Relaxed point defects in TaNb8 (I4/mmm)

Each is one defect in a periodic cell, named by the atoms that it adds and removes. Nearby atoms may have rearranged, and its site needn't be the most stable one. Unless it was free, the lattice is the bulk crystal's, which may come from another functional.

Yb in place of one Ta atom (Nb48Ta5Yb), relaxed in r2SCAN:
54
Lattice="0 0 9.9084 0 -9.9156 0 9.9156 0 0" pbc="T T T"
Nb 0 -6.581 0
Nb 3.299 -6.617 0
Nb 6.617 -6.617 0
Nb 0 -3.335 0
Nb 3.299 -3.299 0
Nb 6.617 -3.299 0
Yb 0 0 0
Nb 3.335 0 0
Nb 6.581 0 0
Ta 4.958 -4.958 1.627
Nb 4.958 -8.252 1.654
Nb 1.698 -8.217 1.7
Nb 8.217 -8.217 1.7
Nb 1.663 -4.958 1.654
Nb 8.252 -4.958 1.654
Nb 1.698 -1.698 1.7
Nb 4.958 -1.663 1.654
Nb 8.217 -1.698 1.7
Nb 0 -6.616 3.301
Nb 3.307 -6.609 3.305
Nb 6.609 -6.609 3.305
Nb 0 -3.3 3.301
Nb 3.307 -3.307 3.305
Nb 6.609 -3.307 3.305
Ta 0 0 3.345
Nb 3.3 0 3.301
Nb 6.616 0 3.301
Nb 1.662 -8.254 4.954
Nb 4.958 -8.278 4.954
Nb 8.254 -8.254 4.954
Nb 1.638 -4.958 4.954
Ta 4.958 -4.958 4.954
Nb 8.278 -4.958 4.954
Nb 1.662 -1.662 4.954
Nb 8.254 -1.662 4.954
Nb 4.958 -1.638 4.954
Nb 0 -6.616 6.608
Nb 3.307 -6.609 6.604
Nb 6.609 -6.609 6.604
Nb 0 -3.3 6.608
Nb 3.307 -3.307 6.604
Nb 6.609 -3.307 6.604
Ta 0 0 6.563
Nb 3.3 0 6.608
Nb 6.616 0 6.608
Nb 1.698 -8.217 8.208
Nb 8.217 -8.217 8.208
Nb 1.698 -1.698 8.208
Nb 8.217 -1.698 8.208
Nb 4.958 -8.252 8.255
Nb 1.663 -4.958 8.255
Ta 4.958 -4.958 8.281
Nb 8.252 -4.958 8.255
Nb 4.958 -1.663 8.255

Yb in place of one Nb atom (Nb47Ta6Yb), relaxed in r2SCAN:
54
Lattice="0 0 9.9084 0 -9.9156 0 9.9156 0 0" pbc="T T T"
Nb 0.003 -6.615 0
Nb 3.305 -6.598 0
Nb 6.617 -6.609 0
Nb 0.003 -3.301 0
Nb 3.305 -3.318 0
Nb 6.617 -3.307 0
Yb 3.323 0 0
Nb 6.639 0 0
Ta 9.904 0 0
Nb 8.259 -4.958 1.63
Nb 8.264 -8.26 1.652
Nb 1.608 -8.214 1.696
Nb 5.013 -8.194 1.705
Nb 1.657 -4.958 1.652
Ta 4.957 -4.958 1.654
Nb 1.608 -1.702 1.696
Nb 5.013 -1.722 1.705
Nb 8.264 -1.655 1.652
Nb 3.297 -6.613 3.302
Nb 6.616 -6.607 3.31
Nb 9.907 -6.61 3.309
Nb 3.297 -3.303 3.302
Nb 6.616 -3.309 3.31
Nb 9.907 -3.305 3.309
Nb 3.297 0 3.318
Nb 6.615 0 3.303
Ta 9.915 0 3.306
Nb 1.651 -8.26 4.954
Nb 4.952 -8.259 4.954
Nb 8.255 -8.28 4.954
Nb 1.676 -4.958 4.954
Ta 4.93 -4.958 4.954
Nb 8.251 -4.958 4.954
Nb 1.651 -1.656 4.954
Nb 4.952 -1.656 4.954
Nb 8.255 -1.636 4.954
Nb 3.297 -6.613 6.606
Nb 6.616 -6.607 6.599
Nb 9.907 -6.61 6.6
Nb 3.297 -3.303 6.606
Nb 6.616 -3.309 6.599
Nb 9.907 -3.305 6.6
Nb 3.297 0 6.59
Nb 6.615 0 6.606
Ta 9.915 0 6.603
Nb 1.608 -8.214 8.212
Nb 5.013 -8.194 8.203
Nb 1.608 -1.702 8.212
Nb 5.013 -1.722 8.203
Nb 8.264 -8.26 8.257
Nb 1.657 -4.958 8.256
Ta 4.957 -4.958 8.255
Nb 8.259 -4.958 8.278
Nb 8.264 -1.655 8.257
